Relaxed surfaces of PCl5 (P4/n)

Miller indices refer to the conventional cell with roughly a = 9.2 Å, c = 7.3 Å. A slab's termination, or an adsorbate's site, needn't be the most stable one. Unless it was free, the lattice is the bulk crystal's, which may come from another functional.

A (101) slab (40 Cl and 8 P atoms), relaxed in r2SCAN+rVV10 with the first 20 atoms held:
48
Lattice="9.1081 0 0 0 11.7807 0 0 0 26.9842" pbc="T T F"
Cl 1.505 7.441 11.461
Cl 3.796 10.175 11.474
Cl 2.735 1.341 11.948
P 2.277 11.238 12.048
Cl 4.268 6.499 12.233
Cl 6.831 11.688 12.597
P 2.277 5.919 12.744
Cl 6.059 2.812 12.998
Cl 7.289 8.183 13.108
Cl 0.286 5.305 13.213
Cl 8.822 1.87 13.771
Cl 1.82 10.772 13.876
Cl 3.049 4.363 13.986
P 6.831 1.256 14.24
Cl 2.277 7.267 14.387
Cl 4.84 0.676 14.751
P 6.831 7.717 14.936
Cl 6.374 5.833 15.036
Cl 5.312 8.78 15.51
Cl 7.604 11.514 15.523
Cl 6.78 7.203 6.699
Cl 6.105 10.131 7.292
Cl 7.245 3.79 7.467
Cl 8.817 8.992 8.101
P 6.77 8.432 8.426
Cl 4.741 7.908 8.865
Cl 6.593 1.2 9.198
P 6.846 3.141 9.267
Cl 7.45 6.789 9.684
Cl 5.211 3.994 9.893
Cl 6.782 9.722 10.25
Cl 8.352 3.556 10.427
Cl 0.758 10.871 10.872
Cl 2.278 4.516 11.034
Cl 6.83 2.659 15.95
Cl 8.35 8.084 16.112
Cl 0.756 3.619 16.558
Cl 2.326 9.234 16.734
Cl 3.898 3.181 17.091
Cl 1.658 0.386 17.301
P 2.262 4.034 17.717
Cl 2.515 5.975 17.786
Cl 4.367 11.048 18.119
P 2.338 10.524 18.558
Cl 0.291 9.963 18.883
Cl 1.863 3.385 19.517
Cl 3.004 8.825 19.692
Cl 2.328 11.752 20.285

A (211) slab (60 Cl and 12 P atoms), relaxed in r2SCAN+rVV10 with the first 28 atoms held:
72
Lattice="11.7807 0 0 2.303 14.7118 0 0 0 25.6782" pbc="T T F"
Cl 12.323 12.444 10.497
Cl 2.107 2.212 10.764
Cl 2.499 10.295 11.338
Cl 9.911 6.295 11.448
Cl 5.701 11.271 11.524
Cl 4.063 0.063 11.605
Cl 7.74 0.952 11.706
P 7.584 11.066 11.945
Cl 3.598 4.826 12.242
Cl 11.381 10.126 12.188
Cl 11.873 4.141 12.285
Cl 7.94 9.218 12.424
P 12.903 11.612 12.376
Cl 2.679 13.066 12.538
Cl 8.969 3.978 13.14
P 10.525 5.431 13.302
Cl 3.708 7.825 13.255
Cl 8.05 12.218 13.436
Cl 11.555 12.903 13.393
Cl 12.047 6.917 13.49
P 4.063 5.978 13.733
Cl 1.605 1.38 13.973
Cl 5.282 2.268 14.073
Cl 5.947 5.773 14.154
Cl 1.737 10.748 14.23
Cl 9.149 6.748 14.34
Cl 7.238 0.12 14.914
Cl 11.105 4.6 15.182
Cl 5.426 7.86 6.796
Cl 1.792 7.21 7.042
Cl 2.854 1.745 7.832
Cl 7.471 5.819 7.785
Cl 10.583 6.677 8.046
Cl 4.53 5.523 8.539
P 12.479 6.584 8.537
Cl 8.283 0.398 8.625
P 5.963 7.107 8.72
Cl 7.118 14.24 8.657
Cl 1.163 4.734 8.943
Cl 7.463 8.66 8.92
Cl 4.207 14.129 9.547
P 3.48 0.846 9.672
Cl 8.363 3.37 9.7
Cl 4.502 8.38 9.657
Cl 5.025 2.341 9.86
Cl 12.812 7.727 10.067
P 8.766 1.518 10.159
Cl 8.673 11.589 10.413
Cl 10.677 1.322 10.499
Cl 6.534 6.332 10.663
Cl 5.114 10.712 15.015
Cl 10.449 1.01 15.179
Cl 2.975 5.455 15.266
P 0.579 0.813 15.519
Cl 10.616 9.317 15.612
Cl 6.623 14.703 15.818
P 5.864 1.486 16.006
Cl 7.146 8.663 16.021
Cl 3.285 13.674 15.978
Cl 7.441 2.915 16.132
Cl 10.484 12.31 16.735
Cl 4.185 8.384 16.758
Cl 4.53 2.803 17.021
P 5.685 9.937 16.958
Cl 1.062 1.934 17.053
P 10.949 10.46 17.141
Cl 7.118 11.52 17.139
Cl 12.845 10.366 17.632
Cl 6.49 0.587 17.846
Cl 4.176 11.224 17.893
Cl 9.856 9.833 18.636
Cl 6.222 9.184 18.882

A (121) slab (60 Cl and 12 P atoms), relaxed in r2SCAN+rVV10 with the first 30 atoms held:
72
Lattice="11.7807 0 0 -2.303 14.7118 0 0 0 26.3968" pbc="T T F"
Cl 6.152 10.119 11.123
Cl 10.962 4.278 11.334
Cl 5.391 7.201 11.358
Cl 8.826 6.409 11.462
Cl 3.255 9.331 11.486
Cl 8.064 3.491 11.697
P 2.978 4.261 12.304
Cl -0.709 12.841 12.286
Cl 11.238 0.26 12.414
Cl -0.187 9.314 12.424
Cl 4.862 3.9 12.602
Cl 8.167 12.048 12.644
P 9.44 4.808 12.735
Cl 1.916 2.869 13.142
Cl 2.513 5.98 13.077
Cl 7.562 0.565 13.255
Cl 4.662 12.166 13.32
P 9.515 13.338 13.661
Cl 10.788 6.098 13.753
Cl 2.313 14.246 13.795
Cl 10.02 3.174 13.983
Cl 7.362 8.832 13.973
Cl 7.884 5.305 14.111
P 4.196 13.885 14.092
Cl -0.889 14.655 14.7
Cl 3.92 8.815 14.911
Cl -1.651 11.737 14.934
Cl 1.784 10.945 15.039
Cl 7.993 13.868 15.063
Cl 1.022 8.027 15.273
Cl 7.264 14.58 6.881
Cl 3.817 14.527 7.703
Cl 3.83 1.83 7.842
Cl 0.946 13.566 8.155
Cl 6.358 8.282 8.691
Cl 4.191 10.422 8.799
P 7.639 14.421 8.805
Cl 3.421 7.476 9.022
Cl -2.214 14.179 9.012
P 4.578 0.295 9.13
Cl 6.679 12.884 9.51
Cl 9.365 1.342 9.693
Cl 0.485 10.774 9.661
Cl -0.009 7.623 9.76
P 4.768 8.779 10.038
Cl 5.882 1.7 10.099
Cl 9.342 9.626 10.196
Cl 2.66 4.278 10.38
Cl 2.997 13.42 10.417
P -0.529 9.346 10.517
Cl 3.027 0.733 10.572
Cl 6.451 2.701 15.825
P 7.704 8.8 15.88
Cl 4.178 4.726 15.98
Cl 4.515 13.868 16.017
Cl 9.614 8.52 16.201
Cl 3.596 1.734 16.298
P 2.406 9.367 16.359
Cl 7.183 10.523 16.637
Cl 0.113 2.092 16.703
Cl 6.69 7.372 16.736
Cl 0.495 5.262 16.887
P 4.9 3.139 17.267
Cl 9.389 3.967 17.385
Cl 3.754 10.67 17.375
P -0.464 3.725 17.592
Cl 2.984 7.724 17.598
Cl 0.817 9.864 17.706
Cl 6.229 4.58 18.242
Cl 5.648 1.604 18.554
Cl 3.358 3.619 18.694
Cl -0.089 3.566 19.515

A (201) slab (60 Cl and 12 P atoms), relaxed in r2SCAN+rVV10 with the first 42 atoms held:
72
Lattice="9.1081 0 0 0 17.5004 0 0 0 29.0645" pbc="T T F"
Cl 6.831 0.718 11.304
Cl 0.758 2.108 11.615
Cl 0.286 8.729 11.758
Cl 2.735 4.57 11.872
Cl 7.604 15.353 11.889
Cl 2.277 10.969 12.218
Cl 3.796 1.632 12.397
Cl 6.059 6.305 12.378
P 2.277 2.825 12.588
P 6.831 11.575 12.588
Cl 3.049 8.095 12.798
Cl 5.312 12.768 12.779
Cl 6.831 3.431 12.957
Cl 6.374 9.83 13.304
Cl 1.505 16.547 13.287
Cl 8.822 5.671 13.418
Cl 8.351 12.291 13.56
Cl 2.277 13.682 13.872
P 6.831 5.246 14.064
Cl 4.268 15.913 14.327
Cl 1.82 2.989 14.467
Cl 7.289 0.291 14.597
Cl 4.84 4.867 14.737
P 2.277 15.534 15.001
Cl 6.831 7.098 15.193
Cl 0.758 8.488 15.504
Cl 0.286 15.109 15.647
Cl 7.604 4.233 15.777
Cl 2.735 10.95 15.761
Cl 2.277 17.349 16.107
Cl 3.796 8.012 16.285
Cl 6.059 12.685 16.266
P 6.831 0.455 16.477
P 2.277 9.205 16.477
Cl 5.312 1.647 16.668
Cl 3.049 14.475 16.687
Cl 6.831 9.811 16.846
Cl 1.505 5.427 17.176
Cl 6.374 16.21 17.192
Cl 8.822 12.051 17.307
Cl 8.351 1.171 17.449
Cl 2.277 2.561 17.761
Cl 7.181 5.089 6.946
Cl 6.237 17.47 8.39
P 6.835 5.18 8.887
Cl 7.015 14.552 8.964
Cl 5.17 6.173 9.149
Cl 1.515 10.14 9.371
Cl 6.674 3.359 9.563
Cl 8.953 16.825 9.606
Cl 8.336 6.102 9.716
Cl 2.278 7.224 9.953
P 6.916 16.331 10.091
Cl 4.294 9.506 10.409
Cl 7.318 11.435 10.706
Cl 4.888 15.954 10.656
P 2.28 9.169 11.1
P 6.828 11.611 17.964
Cl 4.22 4.826 18.409
Cl 1.79 9.345 18.359
Cl 4.814 11.274 18.656
P 2.192 4.449 18.974
Cl 6.83 13.556 19.111
Cl 0.772 14.678 19.349
Cl 0.155 3.954 19.458
Cl 2.434 17.421 19.502
Cl 7.593 10.64 19.694
Cl 3.939 14.607 19.915
Cl 2.093 6.228 20.101
P 2.273 15.599 20.177
Cl 2.871 3.31 20.675
Cl 1.927 15.691 22.119

A (210) slab (60 Cl and 12 P atoms), relaxed in r2SCAN+rVV10 with the first 46 atoms held:
72
Lattice="7.4717 0 0 0 20.3663 0 0 0 30.2053" pbc="T T F"
Cl 1.118 8.283 10.959
Cl 2.862 19.437 11.848
Cl 4.61 2.856 11.958
P 0 7.128 12.048
Cl 0.71 17.311 12.048
P 2.835 17.311 12.048
Cl 5.005 17.311 12.048
Cl 4.61 11.401 12.137
Cl 2.862 15.185 12.247
Cl 1.118 12.149 12.93
Cl 6.354 14.393 12.996
Cl 1.118 5.974 13.136
Cl 6.354 8.217 13.202
Cl 4.61 5.181 13.885
Cl 2.862 8.965 13.995
Cl 2.467 3.055 14.084
P 4.636 3.055 14.084
Cl 6.762 3.055 14.084
P 0 13.238 14.084
Cl 2.862 17.511 14.174
Cl 4.61 0.929 14.284
Cl 1.118 0.136 15.032
Cl 6.354 18.259 14.967
Cl 6.354 12.084 15.173
Cl 1.118 14.327 15.239
Cl 2.862 11.291 15.922
Cl 4.61 15.075 16.032
Cl 0.71 9.165 16.121
P 2.835 9.165 16.121
Cl 5.005 9.165 16.121
P 0 19.348 16.121
Cl 4.61 3.254 16.21
Cl 2.862 7.039 16.32
Cl 1.118 4.003 17.003
Cl 6.354 6.246 17.069
Cl 1.118 18.194 17.21
Cl 6.354 0.07 17.275
Cl 4.61 17.401 17.958
Cl 2.862 0.819 18.068
P 0 5.092 18.158
Cl 2.862 9.364 18.247
Cl 2.467 15.275 18.158
P 4.636 15.275 18.158
Cl 6.762 15.275 18.158
Cl 4.61 13.149 18.357
Cl 6.354 3.937 19.246
Cl 6.482 13.848 7.15
Cl 1.043 16.267 7.052
Cl 4.496 11.046 7.845
P 7.466 15.121 8.264
Cl 6.24 16.234 9.277
Cl 1.187 14.147 9.425
Cl 4.476 13.364 9.842
Cl 6.713 11.271 9.924
Cl 2.874 17.102 9.861
Cl 2.399 11.139 10.049
P 4.574 11.206 9.997
Cl 4.62 9.056 10.164
Cl 6.364 6.004 10.892
Cl 1.108 6.216 19.313
Cl 2.852 3.163 20.042
P 2.898 1.014 20.208
Cl 5.072 1.081 20.157
Cl 0.758 0.948 20.281
Cl 4.598 15.484 20.344
Cl 2.996 19.222 20.364
Cl 6.284 18.439 20.78
Cl 1.232 16.352 20.928
P 0.006 17.465 21.941
Cl 2.976 1.174 22.36
Cl 0.99 18.738 23.055
Cl 6.429 16.319 23.154

A (112) slab (80 Cl and 16 P atoms), relaxed in r2SCAN+rVV10 with the first 62 atoms held:
96
Lattice="12.8808 0 0 0 14.891 0 0 0 31.8013" pbc="T T F"
Cl 4.487 3.145 11.481
Cl 11.059 14.279 11.644
P 6.44 2.386 11.89
Cl 8.394 1.655 12.346
Cl 0.861 4.967 12.444
Cl 8.263 12.98 12.397
Cl 2.469 8.146 12.616
Cl 3.971 12.421 12.722
Cl 5.579 0.71 12.894
Cl 11.059 7.587 12.941
Cl 10.927 4.022 12.993
Cl 0 10.64 13.283
P 0 3.29 13.448
Cl 8.263 6.288 13.695
Cl 6.44 3.475 13.767
Cl 1.954 2.531 13.857
Cl 3.971 5.728 14.019
Cl 0.861 13.41 14.165
P 3.22 7.498 14.285
P 9.661 7.498 14.285
Cl 12.019 1.586 14.405
Cl 8.91 9.268 14.55
Cl 10.927 12.465 14.713
Cl 6.44 11.521 14.803
Cl 4.618 8.708 14.875
P 0 11.706 15.122
Cl 0 4.356 15.287
Cl 1.822 7.409 15.629
Cl 1.954 10.975 15.577
Cl 7.302 14.287 15.676
Cl 8.91 2.575 15.848
Cl 10.411 6.85 15.953
Cl 12.019 10.03 16.125
Cl 4.618 2.016 16.173
Cl 4.487 13.342 16.224
Cl 6.44 5.069 16.515
P 6.44 12.61 16.68
Cl 1.822 0.717 16.926
Cl 0 12.795 16.998
Cl 8.394 11.851 17.089
Cl 10.411 0.157 17.251
Cl 7.302 7.839 17.396
P 3.22 1.927 17.516
P 9.661 1.927 17.516
Cl 5.579 10.906 17.637
Cl 2.469 3.697 17.782
Cl 4.487 6.894 17.944
Cl 0 5.95 18.035
Cl 11.059 3.138 18.107
P 6.44 6.135 18.353
Cl 6.44 13.676 18.518
Cl 8.394 5.404 18.809
Cl 8.263 1.838 18.86
Cl 0.861 8.716 18.908
Cl 2.469 11.895 19.08
Cl 3.971 1.279 19.185
Cl 5.579 4.459 19.357
Cl 11.059 11.336 19.404
Cl 10.927 7.771 19.456
P 0 7.039 19.911
Cl 8.263 10.037 20.158
Cl 1.954 6.28 20.32
Cl 12.644 8.091 6.551
Cl 12.721 10.682 8.172
Cl 2.065 8.626 8.51
P 12.802 8.519 8.585
Cl 10.648 8.544 8.835
Cl 12.872 6.487 9.152
Cl 8.921 13.742 9.381
Cl 4.562 13.34 9.753
Cl 6.446 1.313 10.02
Cl 1.81 11.914 10.411
Cl 10.402 11.283 10.73
Cl 0.063 9.068 10.772
Cl 7.323 4.094 10.936
P 3.153 13.148 11.102
P 9.672 13.058 11.054
Cl 2.361 0.001 11.441
Cl -0.001 2.19 11.55
Cl 6.441 7.235 20.252
Cl 4.079 9.424 20.36
P 3.288 11.168 20.699
P 9.649 11.258 20.748
Cl 11.998 5.331 20.865
Cl 6.377 0.357 21.03
Cl 8.919 13.033 21.072
Cl 4.63 12.402 21.391
Cl 12.875 8.112 21.781
Cl 1.878 10.976 22.048
Cl 10.401 10.574 22.421
Cl 6.449 2.938 22.65
Cl 8.673 0.882 22.966
P 6.519 0.906 23.216
Cl 4.376 0.799 23.291
Cl 6.6 13.634 23.629
Cl 6.678 1.335 25.251

A (110) slab (40 Cl and 8 P atoms), relaxed in r2SCAN+rVV10 with the first 30 atoms held:
48
Lattice="7.4717 0 0 0 12.8808 0 0 0 29.3166" pbc="T T F"
Cl 0.71 0 11.438
P 2.835 0 11.438
Cl 5.005 0 11.438
Cl 2.467 6.44 11.438
P 4.636 6.44 11.438
Cl 6.762 6.44 11.438
Cl 4.61 4.487 12.3
Cl 2.862 10.927 12.3
Cl 1.118 3.971 13.26
Cl 6.354 10.411 13.26
Cl 2.862 0.861 13.392
Cl 4.61 7.302 13.392
Cl 6.354 1.822 13.907
Cl 1.118 8.263 13.907
P 0 3.22 14.658
P 0 9.661 14.658
Cl 6.354 4.618 15.409
Cl 1.118 11.059 15.409
Cl 2.862 5.579 15.925
Cl 4.61 12.019 15.925
Cl 1.118 2.469 16.056
Cl 6.354 8.91 16.056
Cl 4.61 1.954 17.017
Cl 2.862 8.394 17.017
Cl 2.467 0 17.879
P 4.636 0 17.879
Cl 6.762 0 17.879
Cl 0.71 6.44 17.879
P 2.835 6.44 17.879
Cl 5.005 6.44 17.879
Cl 1.111 10.282 7.014
Cl 6.501 8.057 7.84
P 0.045 9.584 8.519
Cl 6.321 10.982 9.14
Cl 2.874 11.961 9.434
Cl 4.609 5.603 9.452
Cl 1.223 8.969 9.918
Cl 2.854 1.923 10.531
Cl 4.6 8.45 10.594
Cl 2.871 4.431 18.723
Cl 4.618 10.958 18.786
Cl 6.249 3.912 19.399
Cl 4.598 0.92 19.883
Cl 2.863 7.278 19.865
Cl 1.151 1.899 20.177
P 7.426 3.297 20.797
Cl 0.971 4.824 21.477
Cl 6.36 2.598 22.302

A (100) slab (60 Cl and 12 P atoms), relaxed in r2SCAN+rVV10 with the first 28 atoms held:
72
Lattice="7.4717 0 0 0 9.1081 0 0 0 40.3917" pbc="T T F"
Cl 6.354 2.735 14.884
Cl 4.61 6.059 15.356
Cl 2.862 3.049 15.928
Cl 1.118 6.374 16.399
Cl 2.862 0.286 17.146
Cl 6.354 8.351 17.461
Cl 0.71 2.277 17.919
P 2.835 2.277 17.919
Cl 5.005 2.277 17.919
P 0 6.831 17.919
Cl 6.354 5.312 18.376
Cl 2.862 4.268 18.691
Cl 1.118 7.289 19.438
Cl 2.862 1.505 19.91
Cl 4.61 7.604 20.482
Cl 6.354 1.82 20.953
Cl 4.61 4.84 21.7
Cl 1.118 3.796 22.015
P 0 2.277 22.473
Cl 2.467 6.831 22.473
P 4.636 6.831 22.473
Cl 6.762 6.831 22.473
Cl 1.118 0.758 22.93
Cl 4.61 8.822 23.245
Cl 6.354 2.735 23.992
Cl 4.61 6.059 24.464
Cl 2.862 3.049 25.036
Cl 1.118 6.374 25.507
Cl 3.053 2.919 6.816
Cl 1.014 5.946 7.299
Cl 2.72 0.073 7.889
Cl 6.381 8.124 8.302
Cl 0.624 2.221 8.516
P 2.746 2.058 8.75
P 7.395 6.536 8.81
Cl 4.915 1.897 8.992
Cl 6.161 5.102 9.271
Cl 2.827 4.025 9.656
Cl 1.07 6.963 10.32
Cl 2.487 1.202 10.717
Cl 4.688 7.609 11.343
Cl 6.397 1.839 11.821
Cl 4.623 4.825 12.575
Cl 1.188 3.771 12.943
P 4.674 6.836 13.35
Cl 2.479 6.86 13.319
P 0.026 2.265 13.375
Cl 6.812 6.8 13.384
Cl 1.112 0.721 13.855
Cl 4.658 8.842 14.126
Cl 2.814 0.266 26.266
Cl 6.36 8.387 26.537
Cl 0.66 2.308 27.007
P 2.798 2.272 27.042
P 7.446 6.843 27.017
Cl 4.993 2.248 27.072
Cl 6.284 5.337 27.448
Cl 2.849 4.283 27.816
Cl 1.075 7.269 28.571
Cl 2.784 1.499 29.049
Cl 4.985 7.906 29.675
Cl 6.402 2.145 30.072
Cl 4.645 5.083 30.736
Cl 1.311 4.006 31.121
Cl 2.557 7.211 31.399
P 0.077 2.572 31.582
P 4.726 7.05 31.642
Cl 6.847 6.887 31.876
Cl 1.091 0.984 32.089
Cl 4.751 9.035 32.502
Cl 6.457 3.162 33.093
Cl 4.419 6.189 33.576
